Relaxed structures from a DFT study of these cases:
- interstitial O in Rh2Si (Pnma)
- off-center O on Si's site in Rh2Si (Pnma)
- off-center O on Rh's site in Rh2Si (Pnma)

They can include metastable forms and reference structures, such as a clean host or a free molecule. Learned potentials proposed many of the starting structures, and made any amorphous part.

A periodic cell (ORh128Si64), relaxed in r2SCAN:
193
Lattice="0 0 -14.7212 -10.9203 -7.8517 -7.3606 -10.9203 7.8517 7.3606" pbc="T T T"
Rh -11.049 -6.641 -20.467
Si -12.383 -4.892 -19.178
Si -6.994 -4.906 -19.171
Rh -9.963 -4.872 -18.854
Rh -11.774 -6.869 -17.85
Rh -13.504 -4.899 -16.97
Rh -8.036 -4.898 -16.922
Rh -10.775 -4.891 -16.144
Si -12.142 -6.867 -15.49
Si -17.552 -2.965 -15.506
Si -6.668 -2.962 -15.497
Si -12.149 -2.938 -15.504
Rh -14.524 -2.945 -15.238
Rh -9.037 -2.929 -15.222
Rh -12.79 -4.902 -14.208
Rh -7.326 -4.917 -14.192
Rh -18.129 -0.996 -14.214
Rh -12.796 -0.984 -14.202
Rh -7.28 -0.977 -14.207
Rh -2.142 -1.075 -14.107
Si -15.176 -0.981 -13.952
Si -4.46 -0.993 -13.957
Si -9.695 -4.904 -13.948
Si -9.675 -0.972 -13.932
Rh -11.053 -6.863 -13.297
Rh -16.503 -2.966 -13.264
Rh -5.615 -2.978 -13.254
Rh -11.058 -2.939 -13.288
Rh -16.509 1.003 -13.28
Rh -11.062 0.98 -13.289
Rh -5.618 1.014 -13.241
Rh -13.79 -2.942 -12.474
Rh -8.325 -2.929 -12.484
Rh -19.241 0.956 -12.474
Rh -13.791 0.986 -12.482
Rh -8.334 0.979 -12.486
Rh -2.871 1.006 -12.439
Si -12.403 -4.895 -11.849
Si -6.994 -4.913 -11.802
Si -17.884 -0.982 -11.816
Si -12.424 -0.976 -11.828
Si -6.972 -0.981 -11.807
Si -1.575 -1.001 -11.781
Si -12.425 2.931 -11.838
Si -6.974 2.945 -11.82
Rh -10.026 -4.899 -11.572
Rh -15.519 -0.97 -11.567
Rh -10.05 -0.973 -11.559
Rh -15.527 2.941 -11.557
Rh -10.05 2.942 -11.562
Rh -4.6 2.956 -11.551
Rh -4.589 -0.987 -11.543
Rh -11.738 -6.869 -10.586
Rh -17.26 -2.943 -10.532
Rh -11.771 -2.931 -10.54
Rh -6.335 -2.949 -10.509
Rh -17.256 0.987 -10.523
Rh -11.781 0.984 -10.525
Rh -6.329 0.978 -10.518
Si -14.901 -2.916 -10.268
Si -9.401 -2.937 -10.264
Si -20.321 0.972 -10.263
Si -14.878 0.981 -10.261
Si -9.408 0.985 -10.259
Si -3.958 0.986 -10.251
Rh -13.518 -4.887 -9.655
Rh -8.053 -4.913 -9.584
Rh -18.986 -0.98 -9.617
Rh -13.507 -0.979 -9.61
Rh -8.052 -0.977 -9.594
Rh -2.59 -0.98 -9.577
Rh -13.512 2.936 -9.608
Rh -8.044 2.94 -9.608
Rh -10.754 -4.89 -8.825
Rh -16.246 -0.979 -8.81
Rh -10.778 -0.975 -8.802
Rh -5.32 -0.979 -8.799
Rh -16.248 2.922 -8.809
Rh -5.313 2.935 -8.807
Rh -10.778 2.955 -8.801
Si -12.391 -6.66 -8.4
Si -12.139 -2.933 -8.155
Si -12.185 4.902 -8.174
Si -17.604 -2.938 -8.144
Si -6.678 -2.95 -8.127
Si -17.606 0.975 -8.138
Si -12.144 0.978 -8.147
Si -6.68 0.985 -8.135
Rh -14.522 -2.937 -7.893
Rh -9.054 -2.931 -7.881
Rh -19.977 0.977 -7.884
Rh -14.518 0.975 -7.881
Rh -9.054 0.989 -7.876
Rh -3.595 0.981 -7.877
Rh -14.568 4.878 -7.893
Rh -8.998 4.877 -7.872
Rh -12.79 -4.874 -6.854
Rh -12.791 2.94 -6.858
Rh -7.344 -4.913 -6.832
Rh -18.25 -0.986 -6.849
Rh -12.782 -0.986 -6.844
Rh -7.32 -0.978 -6.846
Rh -1.862 -0.984 -6.842
Rh -7.312 2.937 -6.834
Si -9.708 -4.886 -6.6
Si -15.155 -0.988 -6.589
Si -9.699 -0.973 -6.58
Si -4.236 -0.984 -6.582
Si -15.165 2.925 -6.573
Si -4.237 2.937 -6.578
Si -9.701 2.952 -6.581
Si -9.507 6.778 -6.504
Rh -11.095 4.935 -5.975
Rh -11.053 -2.951 -5.913
Rh -16.519 -2.94 -5.923
Rh -5.608 -2.949 -5.922
Rh -16.522 0.967 -5.922
Rh -11.066 0.987 -5.927
Rh -5.599 0.978 -5.915
Rh -13.787 -2.941 -5.11
Rh -8.328 -2.919 -5.127
Rh -19.248 0.976 -5.124
Rh -13.794 0.981 -5.124
Rh -8.335 0.984 -5.124
Rh -2.876 0.978 -5.121
Rh -13.824 4.845 -5.103
Rh -8.343 4.919 -5.115
Si -17.891 -0.987 -4.468
Si -12.426 -0.98 -4.464
Si -6.974 -0.977 -4.462
Si -1.501 -0.988 -4.471
Si -12.428 2.933 -4.472
Si -6.971 2.938 -4.459
Rh -15.515 -0.98 -4.205
Rh -10.054 -0.97 -4.2
Rh -4.606 -0.993 -4.208
Rh -15.541 2.919 -4.186
Rh -10.063 2.947 -4.206
Rh -4.602 2.945 -4.199
Rh -10.116 6.872 -4.222
Rh -17.239 -2.946 -3.171
Rh -11.772 -2.936 -3.16
Rh -6.343 -2.95 -3.166
Rh -17.253 0.975 -3.163
Rh -11.787 0.982 -3.166
Rh -6.332 0.984 -3.164
Rh -11.797 4.9 -3.165
Si -14.864 -2.937 -2.9
Si -9.396 -2.901 -2.872
Si -20.305 0.976 -2.882
Si -14.873 0.973 -2.899
Si -9.415 0.993 -2.9
Si -3.962 0.971 -2.91
Si -14.886 4.897 -2.89
Si -9.43 4.916 -2.904
Rh -2.576 -0.986 -2.251
Rh -18.938 -0.988 -2.243
Rh -13.498 -0.983 -2.24
Rh -8.046 -0.969 -2.237
Rh -13.516 2.942 -2.247
Rh -8.056 2.951 -2.246
Rh -16.215 -0.981 -1.475
Rh -5.333 -0.999 -1.49
Rh -5.335 2.97 -1.454
Rh -10.773 -0.977 -1.428
Rh -16.244 2.939 -1.432
Rh -10.778 2.936 -1.442
Rh -10.781 6.86 -1.444
Si -17.599 0.985 -0.786
Si -12.146 0.978 -0.785
Si -6.665 0.994 -0.777
Si -12.145 4.903 -0.787
Rh -19.952 0.92 -0.473
Rh -14.516 0.978 -0.521
Rh -9.039 0.981 -0.516
Rh -3.699 0.968 -0.506
Rh -14.519 4.906 -0.516
Rh -9.056 4.902 -0.525
O -0.633 0.137 -0.045
Rh -12.786 2.94 0.505
Rh -7.325 2.951 0.515
Si -15.153 2.948 0.784
Si -9.697 2.941 0.777
Si -4.242 2.961 0.786
Si -9.703 6.864 0.766
Rh -11.059 4.899 1.428
Rh -13.8 4.896 2.232
Rh -8.328 4.898 2.238
Rh -10.036 6.861 3.138
Rh -11.802 4.89 4.16
Si -14.885 4.896 4.448
Si -9.418 4.903 4.469
Rh -10.705 6.749 5.816

A periodic cell (ORh128Si64), relaxed in r2SCAN:
193
Lattice="0 0 -14.7212 -10.9203 -7.8517 -7.3606 -10.9203 7.8517 7.3606" pbc="T T T"
Rh -11.073 -6.851 -20.603
Si -12.435 -4.895 -19.15
Si -6.987 -4.917 -19.192
Rh -10.053 -4.906 -18.914
Rh -11.795 -6.874 -17.88
Rh -13.511 -4.9 -16.957
Rh -8.061 -4.918 -16.955
Rh -10.787 -4.912 -16.158
Si -12.161 -6.864 -15.514
Si -17.49 -2.955 -15.481
Si -12.156 -2.947 -15.502
Si -6.692 -2.937 -15.499
Rh -14.535 -2.943 -15.233
Rh -9.064 -2.942 -15.24
Rh -12.813 -4.912 -14.207
Rh -7.318 -4.905 -14.213
Rh -18.207 -0.986 -14.196
Rh -12.787 -0.98 -14.203
Rh -7.345 -0.974 -14.195
Rh -1.852 -0.999 -14.154
Si -9.69 -4.905 -13.959
Si -15.159 -0.971 -13.937
Si -9.713 -0.975 -13.943
Si -4.222 -0.983 -13.942
Rh -11.05 -6.875 -13.313
Rh -16.504 -2.932 -13.253
Rh -11.069 -2.949 -13.29
Rh -5.596 -2.934 -13.299
Rh -16.521 0.988 -13.282
Rh -11.065 0.99 -13.278
Rh -5.617 0.966 -13.256
Rh -13.794 -2.932 -12.476
Rh -8.327 -2.93 -12.501
Rh -19.264 0.965 -12.485
Rh -13.793 0.989 -12.478
Rh -8.334 0.988 -12.478
Rh -2.874 0.977 -12.484
Si -12.43 -4.871 -11.863
Si -6.986 -4.901 -11.826
Si -17.883 -0.978 -11.814
Si -12.429 -0.977 -11.821
Si -6.968 -0.985 -11.82
Si -1.521 -0.995 -11.824
Si -12.43 2.949 -11.823
Si -6.96 2.938 -11.817
Rh -10.016 -4.881 -11.589
Rh -15.511 -0.971 -11.551
Rh -10.055 -0.976 -11.564
Rh -4.589 -0.995 -11.564
Rh -15.532 2.938 -11.559
Rh -10.053 2.95 -11.551
Rh -4.584 2.949 -11.562
Rh -11.734 -6.793 -10.713
Rh -6.332 -2.953 -10.534
Rh -17.244 -2.935 -10.516
Rh -11.776 -2.945 -10.526
Rh -17.257 0.984 -10.526
Rh -11.784 0.984 -10.527
Rh -6.315 0.967 -10.526
Si -14.869 -2.943 -10.26
Si -9.4 -2.935 -10.278
Si -20.341 0.975 -10.265
Si -14.878 0.986 -10.256
Si -9.411 0.981 -10.26
Si -3.94 0.976 -10.279
Rh -13.501 -4.932 -9.621
Rh -8.055 -4.899 -9.588
Rh -18.971 -0.984 -9.597
Rh -13.507 -0.978 -9.602
Rh -8.05 -0.99 -9.601
Rh -2.598 -0.992 -9.615
Rh -13.51 2.942 -9.605
Rh -8.028 2.919 -9.606
Rh -10.8 -4.93 -8.813
Rh -16.245 -0.972 -8.806
Rh -10.778 -0.97 -8.804
Rh -5.325 -1.003 -8.817
Rh -10.754 2.932 -8.79
Rh -5.307 2.931 -8.827
Rh -16.241 2.959 -8.806
Si -6.701 -2.961 -8.15
Si -12.149 -2.924 -8.156
Si -12.151 0.978 -8.151
Si -17.601 -2.936 -8.135
Si -17.594 0.983 -8.14
Si -6.657 0.962 -8.14
Si -12.16 4.826 -8.132
Si -12.218 -6.647 -7.909
Rh -9.078 -2.953 -7.886
Rh -14.539 -2.926 -7.885
Rh -19.97 0.978 -7.892
Rh -14.53 0.985 -7.878
Rh -9.03 0.975 -7.878
Rh -3.615 0.971 -7.895
Rh -14.498 4.933 -7.904
Rh -8.896 4.802 -7.843
Rh -7.354 -4.932 -6.856
Rh -1.883 -0.981 -6.891
Rh -12.855 -4.794 -6.779
Rh -18.242 -0.979 -6.839
Rh -12.791 -0.975 -6.849
Rh -7.32 -0.997 -6.848
Rh -12.795 2.921 -6.843
Rh -7.245 2.913 -6.817
Si -9.716 -4.92 -6.591
Si -15.163 -0.975 -6.574
Si -9.699 -0.98 -6.587
Si -4.253 -1.003 -6.604
Si -9.645 2.918 -6.562
Si -4.263 2.929 -6.589
Si -15.161 2.967 -6.592
Si -9.639 6.837 -6.518
Rh -5.623 -2.99 -5.943
Rh -16.525 -2.933 -5.907
Rh -11.062 -2.922 -5.914
Rh -16.521 0.987 -5.921
Rh -11.059 0.976 -5.927
Rh -5.595 0.953 -5.914
Rh -11.03 4.876 -5.944
Rh -8.348 -2.962 -5.145
Rh -13.803 -2.89 -5.085
Rh -2.925 0.931 -5.136
Rh -19.243 0.988 -5.142
Rh -13.794 0.979 -5.113
Rh -8.335 0.99 -5.135
Rh -13.79 4.877 -5.122
Rh -8.315 4.901 -5.109
Si -1.426 -1.006 -4.583
Si -17.899 -0.981 -4.459
Si -12.409 -0.97 -4.465
Si -12.419 2.936 -4.466
Si -7.088 -0.992 -4.442
Si -6.981 2.945 -4.434
Rh -4.732 -1.006 -4.27
Rh -15.535 -0.962 -4.193
Rh -10.031 -0.977 -4.192
Rh -15.53 2.937 -4.204
Rh -10.047 2.947 -4.193
Rh -4.605 2.952 -4.209
Rh -10.066 6.858 -4.185
Rh -17.237 -2.951 -3.16
Rh -6.377 -2.954 -3.167
Rh -11.771 -2.937 -3.154
Rh -17.259 0.993 -3.168
Rh -11.777 0.981 -3.163
Rh -6.371 0.979 -3.16
Rh -11.787 4.901 -3.165
Si -14.873 -2.933 -2.893
Si -9.402 -2.948 -2.903
Si -20.271 1.002 -2.909
Si -14.879 0.989 -2.896
Si -9.408 0.991 -2.894
Si -4.019 1.018 -2.918
Si -14.875 4.891 -2.908
Si -9.42 4.91 -2.884
Rh -2.778 -0.976 -2.515
Rh -18.904 -0.989 -2.226
Rh -13.505 -0.979 -2.244
Rh -8.072 -0.98 -2.212
Rh -13.51 2.938 -2.249
Rh -8.058 2.961 -2.225
O -1.148 -0.022 -1.652
Rh -16.217 -0.964 -1.453
Rh -5.331 2.956 -1.465
Rh -10.787 -0.973 -1.433
Rh -5.365 -0.976 -1.431
Rh -16.245 2.937 -1.439
Rh -10.781 2.949 -1.431
Rh -10.779 6.866 -1.437
Si -17.619 0.972 -0.786
Si -12.14 0.988 -0.779
Si -6.682 0.989 -0.766
Si -12.14 4.901 -0.786
Rh -20.003 0.92 -0.52
Rh -14.508 0.986 -0.516
Rh -9.059 0.993 -0.509
Rh -3.658 1.005 -0.496
Rh -14.519 4.896 -0.529
Rh -9.057 4.908 -0.498
Rh -7.31 2.948 0.52
Rh -12.786 2.952 0.522
Si -15.155 2.94 0.779
Si -9.69 2.949 0.796
Si -4.311 2.955 0.768
Si -9.691 6.872 0.79
Rh -11.07 4.929 1.45
Rh -13.819 4.915 2.242
Rh -8.328 4.901 2.257
Rh -10.008 6.886 3.191
Rh -11.812 4.917 4.191
Si -14.935 4.876 4.45
Si -9.41 4.895 4.498
Rh -10.543 6.55 6.002

A periodic cell (ORh128Si64), relaxed in r2SCAN:
193
Lattice="0 0 -14.7212 -10.9203 -7.8517 -7.3606 -10.9203 7.8517 7.3606" pbc="T T T"
Rh -11.061 -6.861 -20.649
Si -12.438 -4.894 -19.193
Si -6.968 -4.893 -19.18
Rh -10.064 -4.898 -18.928
Rh -11.79 -6.852 -17.898
Rh -13.516 -4.895 -16.969
Rh -8.042 -4.867 -16.988
Rh -10.791 -4.881 -16.168
Si -12.149 -6.862 -15.521
Si -17.579 -2.949 -15.479
Si -12.154 -2.924 -15.517
Si -6.68 -2.937 -15.514
Rh -14.533 -2.938 -15.244
Rh -9.054 -2.931 -15.241
Rh -12.808 -4.859 -14.22
Rh -7.308 -4.889 -14.211
Rh -18.225 -0.981 -14.159
Rh -12.798 -0.981 -14.21
Rh -7.317 -0.981 -14.207
Rh -1.864 -0.981 -14.17
Si -9.682 -4.863 -13.929
Si -15.165 -0.981 -13.937
Si -9.693 -0.981 -13.938
Si -4.242 -0.981 -13.94
Rh -11.108 -6.706 -13.331
Rh -16.515 -2.949 -13.265
Rh -11.064 -2.931 -13.282
Rh -5.598 -2.936 -13.274
Rh -16.515 0.987 -13.265
Rh -11.064 0.968 -13.282
Rh -5.598 0.974 -13.274
Rh -13.789 -2.948 -12.477
Rh -8.329 -2.934 -12.483
Rh -19.244 0.991 -12.476
Rh -13.789 0.985 -12.477
Rh -8.329 0.972 -12.483
Rh -2.871 0.989 -12.482
Si -12.384 -4.926 -11.837
Si -6.974 -4.898 -11.819
Si -17.887 -0.981 -11.786
Si -12.432 -0.981 -11.824
Si -6.957 -0.981 -11.825
Si -1.511 -0.981 -11.802
Si -6.974 2.935 -11.819
Si -12.384 2.963 -11.837
Rh -15.509 -0.981 -11.555
Rh -10.059 -0.981 -11.557
Rh -4.582 -0.981 -11.555
Rh -15.526 2.939 -11.559
Rh -4.599 2.947 -11.554
Rh -10.023 -4.885 -11.524
Rh -10.023 2.922 -11.524
Rh -11.768 -6.932 -10.554
Rh -17.247 -2.951 -10.519
Rh -11.788 -2.949 -10.524
Rh -6.321 -2.939 -10.527
Rh -17.247 0.989 -10.519
Rh -11.788 0.986 -10.524
Rh -6.321 0.976 -10.527
Si -14.863 -2.951 -10.265
Si -9.413 -2.93 -10.251
Si -20.327 0.996 -10.289
Si -14.863 0.988 -10.265
Si -9.413 0.967 -10.251
Si -3.946 0.986 -10.265
Rh -13.497 -4.926 -9.619
Rh -8.033 -4.883 -9.576
Rh -18.969 -0.981 -9.598
Rh -13.503 -0.981 -9.603
Rh -8.049 -0.981 -9.604
Rh -2.588 -0.981 -9.599
Rh -8.033 2.92 -9.576
Rh -13.497 2.963 -9.619
Rh -10.78 -4.926 -8.798
Rh -16.228 -0.981 -8.825
Rh -10.782 -0.981 -8.801
Rh -5.32 -0.981 -8.805
Rh -5.317 2.939 -8.807
Rh -16.235 2.956 -8.81
Rh -10.78 2.963 -8.798
Si -12.145 -6.87 -8.151
Si -12.145 4.907 -8.151
Si -17.562 -2.961 -8.138
Si -12.147 -2.945 -8.148
Si -6.68 -2.938 -8.142
Si -17.562 0.998 -8.138
Si -12.147 0.982 -8.148
Si -6.68 0.975 -8.142
Rh -14.522 -2.947 -7.888
Rh -9.059 -2.943 -7.872
Rh -14.522 0.984 -7.888
Rh -9.059 0.981 -7.872
Rh -3.596 0.987 -7.886
Rh -19.951 1.055 -7.919
Rh -14.517 4.9 -7.862
Rh -9.032 4.896 -7.844
Si -20.388 -0.981 -6.999
Rh -12.799 -0.981 -6.853
Rh -12.788 -4.901 -6.849
Rh -7.31 -4.892 -6.835
Rh -18.134 -0.981 -6.824
Rh -7.327 -0.981 -6.848
Rh -1.901 -0.981 -6.831
Rh -12.788 2.938 -6.849
Rh -7.31 2.929 -6.835
Si -9.695 -4.894 -6.575
Si -15.172 -0.981 -6.585
Si -9.699 -0.981 -6.58
Si -4.253 -0.981 -6.596
Si -15.162 2.944 -6.578
Si -9.695 2.931 -6.575
Si -4.255 2.951 -6.587
Si -9.679 6.87 -6.565
Rh -16.51 -2.975 -5.911
Rh -11.071 -2.934 -5.926
Rh -5.597 -2.927 -5.918
Rh -16.51 1.013 -5.911
Rh -11.071 0.971 -5.926
Rh -5.597 0.965 -5.918
Rh -11.061 4.898 -5.928
Rh -13.806 -2.932 -5.121
Rh -8.333 -2.94 -5.119
Rh -19.242 1.023 -5.119
Rh -13.806 0.97 -5.121
Rh -8.333 0.977 -5.119
Rh -2.895 1.036 -5.139
Rh -13.791 4.9 -5.122
Rh -8.323 4.898 -5.116
Si -12.427 -0.981 -4.476
Si -6.949 -0.981 -4.476
Si -12.438 2.931 -4.472
Si -6.968 2.93 -4.458
Si -18.01 -0.981 -4.403
Si -1.816 -0.981 -4.352
Rh -15.58 -0.981 -4.21
Rh -10.056 -0.981 -4.202
Rh -4.532 -0.981 -4.181
Rh -15.519 2.941 -4.193
Rh -10.064 2.935 -4.207
Rh -4.606 2.95 -4.198
Rh -10.053 6.87 -4.219
Rh -17.272 -2.946 -3.152
Rh -11.792 -2.939 -3.175
Rh -6.305 -2.92 -3.174
Rh -17.272 0.983 -3.152
Rh -11.792 0.976 -3.175
Rh -6.305 0.957 -3.174
Rh -11.79 4.889 -3.177
Si -14.892 -2.932 -2.907
Si -9.422 -2.935 -2.9
Si -14.892 0.969 -2.907
Si -9.422 0.972 -2.9
Si -3.944 0.992 -2.889
Si -14.866 4.903 -2.904
Si -9.407 4.892 -2.929
Si -20.294 1.035 -2.847
Rh -13.523 -0.981 -2.264
Rh -8.045 -0.981 -2.25
Rh -8.042 2.904 -2.267
Rh -13.516 2.932 -2.248
Rh -18.899 -0.981 -2.097
Rh -2.6 -0.981 -2.144
Rh -10.787 6.87 -1.544
Rh -16.232 -0.981 -1.443
Rh -10.781 -0.981 -1.447
Rh -5.315 -0.981 -1.434
Rh -16.237 2.95 -1.446
Rh -10.791 2.918 -1.447
Rh -5.315 2.933 -1.449
Si -17.579 0.986 -0.758
Si -12.154 0.961 -0.796
Si -6.68 0.974 -0.792
Si -12.149 4.899 -0.8
Rh -9.031 4.834 -0.558
Rh -19.953 0.993 -0.483
Rh -14.533 0.975 -0.522
Rh -9.054 0.968 -0.52
Rh -3.597 0.989 -0.502
Rh -14.516 4.902 -0.526
Rh -12.808 2.896 0.501
Rh -7.308 2.926 0.511
Si -15.175 2.938 0.773
Si -9.682 2.9 0.792
Si -4.242 2.945 0.782
Rh -11.108 4.743 1.39
O -10.583 6.87 1.575
Rh -13.816 4.853 2.222
Rh -8.322 4.866 2.242
Rh -9.856 6.87 3.431
Rh -11.768 4.969 4.167
Si -14.865 4.897 4.471
Si -9.374 4.854 4.514
Rh -10.772 6.87 5.984

A periodic cell (ORh128Si63), relaxed in r2SCAN:
192
Lattice="0 0 -14.7212 -10.9203 -7.8517 -7.3606 -10.9203 7.8517 7.3606" pbc="T T T"
Rh -11.043 -6.857 -20.634
Si -12.433 -4.907 -19.18
Si -6.99 -4.915 -19.178
Rh -10.053 -4.91 -18.918
Rh -11.787 -6.867 -17.881
Rh -13.508 -4.907 -16.956
Rh -8.057 -4.909 -16.945
Rh -10.787 -4.914 -16.155
Si -12.145 -6.874 -15.499
Si -17.619 -2.946 -15.506
Si -12.139 -2.95 -15.495
Si -6.724 -2.94 -15.514
Rh -14.508 -2.946 -15.237
Rh -9.084 -2.945 -15.233
Rh -12.789 -4.92 -14.19
Rh -7.337 -4.906 -14.207
Rh -18.257 -0.986 -14.199
Rh -12.786 -0.98 -14.202
Rh -7.348 -0.982 -14.197
Rh -1.786 -0.979 -14.169
Si -9.705 -4.911 -13.934
Si -15.158 -0.984 -13.939
Si -9.716 -0.977 -13.94
Si -4.186 -0.988 -13.948
Rh -5.536 -2.946 -13.38
Rh -11.067 -6.889 -13.273
Rh -16.528 -2.948 -13.291
Rh -11.069 -2.947 -13.272
Rh -16.523 0.967 -13.285
Rh -11.066 0.988 -13.277
Rh -5.583 0.968 -13.308
Rh -13.798 -2.949 -12.475
Rh -8.325 -2.945 -12.487
Rh -19.241 0.987 -12.474
Rh -13.802 0.983 -12.482
Rh -8.328 0.992 -12.47
Rh -2.851 0.956 -12.503
Si -12.431 -4.912 -11.817
Si -6.957 -4.909 -11.833
Si -17.895 -0.976 -11.809
Si -12.434 -0.992 -11.827
Si -6.956 -0.977 -11.832
Si -1.495 -0.983 -11.815
Si -6.943 2.944 -11.823
Si -12.433 2.969 -11.819
Rh -10.048 -4.909 -11.56
Rh -15.523 -0.985 -11.557
Rh -10.052 -0.979 -11.56
Rh -4.579 -0.994 -11.579
Rh -15.542 2.935 -11.563
Rh -4.566 2.936 -11.571
Rh -10.064 2.957 -11.561
Rh -6.318 -2.944 -10.556
Rh -11.777 -6.874 -10.534
Rh -17.255 -2.942 -10.512
Rh -11.776 -2.944 -10.526
Rh -17.246 0.988 -10.501
Rh -11.803 0.973 -10.548
Rh -6.302 0.98 -10.534
Si -14.881 -2.945 -10.253
Si -9.396 -2.943 -10.276
Si -14.876 0.97 -10.263
Si -9.431 0.997 -10.254
Si -3.933 0.973 -10.274
Si -20.332 0.988 -10.243
Rh -13.507 -4.901 -9.61
Rh -8.035 -4.909 -9.611
Rh -18.963 -0.979 -9.576
Rh -13.511 -0.99 -9.602
Rh -8.04 -0.973 -9.614
Rh -2.588 -0.985 -9.61
Rh -13.515 2.91 -9.617
Rh -8.031 2.944 -9.608
Rh -10.757 2.879 -8.863
Rh -10.761 -4.895 -8.813
Rh -16.236 -0.979 -8.79
Rh -10.775 -0.976 -8.812
Rh -5.317 -0.986 -8.821
Rh -5.32 2.95 -8.794
Rh -16.211 2.996 -8.769
O -12.481 5.69 -8.587
Si -6.675 -2.944 -8.166
Si -12.134 0.985 -8.151
Si -6.68 0.994 -8.153
Si -12.102 -6.826 -8.147
Si -17.607 -2.944 -8.132
Si -12.142 -2.941 -8.148
Si -17.599 0.99 -8.132
Rh -14.516 -2.951 -7.874
Rh -9.045 -2.94 -7.892
Rh -19.979 0.978 -7.862
Rh -14.499 0.997 -7.88
Rh -9.048 0.975 -7.88
Rh -3.601 0.978 -7.883
Rh -14.321 4.915 -7.906
Rh -9.084 4.91 -7.872
Rh -7.309 -4.909 -6.851
Rh -12.781 -0.979 -6.851
Rh -7.309 -0.976 -6.855
Rh -1.883 -0.987 -6.868
Rh -12.693 2.97 -6.857
Rh -12.77 -4.902 -6.845
Rh -18.241 -0.982 -6.828
Rh -7.371 2.955 -6.845
Si -9.687 -4.896 -6.582
Si -15.154 -0.978 -6.585
Si -9.689 -0.987 -6.59
Si -4.26 -0.976 -6.598
Si -4.237 2.945 -6.576
Si -15.066 2.979 -6.594
Si -9.794 2.967 -6.633
Si -9.719 6.857 -6.569
Rh -16.51 -2.95 -5.919
Rh -5.604 -2.954 -5.932
Rh -11.055 -2.937 -5.926
Rh -16.507 0.996 -5.936
Rh -11.046 0.966 -5.921
Rh -5.616 1.019 -5.936
Rh -11.047 4.915 -5.844
Rh -8.338 -2.953 -5.146
Rh -13.78 -2.939 -5.126
Rh -19.24 0.986 -5.109
Rh -13.774 1.006 -5.147
Rh -8.339 0.983 -5.139
Rh -2.89 0.959 -5.096
Rh -13.758 4.886 -5.133
Rh -8.33 4.919 -5.119
Si -1.426 -0.987 -4.552
Si -17.872 -0.982 -4.456
Si -12.426 -0.979 -4.464
Si -12.41 2.942 -4.46
Si -6.99 2.951 -4.464
Si -7.069 -0.975 -4.448
Rh -4.711 -0.983 -4.259
Rh -15.492 -0.972 -4.206
Rh -10.042 -0.983 -4.196
Rh -15.507 2.95 -4.221
Rh -10.035 2.942 -4.198
Rh -4.615 2.949 -4.194
Rh -10.035 6.884 -4.173
Rh -17.223 -2.943 -3.165
Rh -11.785 -2.943 -3.161
Rh -6.377 -2.945 -3.171
Rh -17.225 0.982 -3.167
Rh -11.782 0.978 -3.168
Rh -6.369 0.987 -3.161
Rh -11.767 4.908 -3.158
Si -14.857 -2.945 -2.904
Si -9.411 -2.949 -2.904
Si -20.336 0.972 -2.874
Si -14.851 0.991 -2.917
Si -9.409 0.985 -2.896
Si -4.016 1.007 -2.9
Si -14.87 4.904 -2.902
Si -9.396 4.911 -2.887
Rh -2.693 -0.98 -2.489
Rh -18.949 -0.986 -2.231
Rh -13.508 -0.98 -2.238
Rh -8.068 -0.983 -2.214
Rh -13.506 2.945 -2.247
Rh -8.055 2.956 -2.221
Rh -16.233 2.952 -1.455
Rh -16.235 -0.988 -1.439
Rh -10.789 -0.975 -1.44
Rh -5.326 -1.001 -1.419
Rh -10.787 2.946 -1.435
Rh -5.315 2.923 -1.432
Rh -10.777 6.871 -1.434
Si -17.582 0.977 -0.784
Si -12.147 0.989 -0.778
Si -6.691 0.972 -0.777
Si -12.131 4.905 -0.763
Rh -3.538 0.947 -0.547
Rh -19.947 1.005 -0.501
Rh -14.52 0.984 -0.523
Rh -9.065 0.986 -0.511
Rh -14.515 4.906 -0.521
Rh -9.071 4.908 -0.493
Rh -12.794 2.949 0.529
Rh -7.322 2.945 0.522
Si -15.169 2.943 0.779
Si -9.697 2.945 0.785
Si -4.218 2.914 0.765
Si -9.694 6.866 0.795
Rh -11.083 4.914 1.492
Rh -13.82 4.925 2.27
Rh -8.327 4.901 2.26
Rh -10.014 6.865 3.178
Rh -11.814 4.888 4.274
Si -14.959 4.87 4.457
Si -9.434 4.897 4.493
Rh -10.689 6.95 5.941
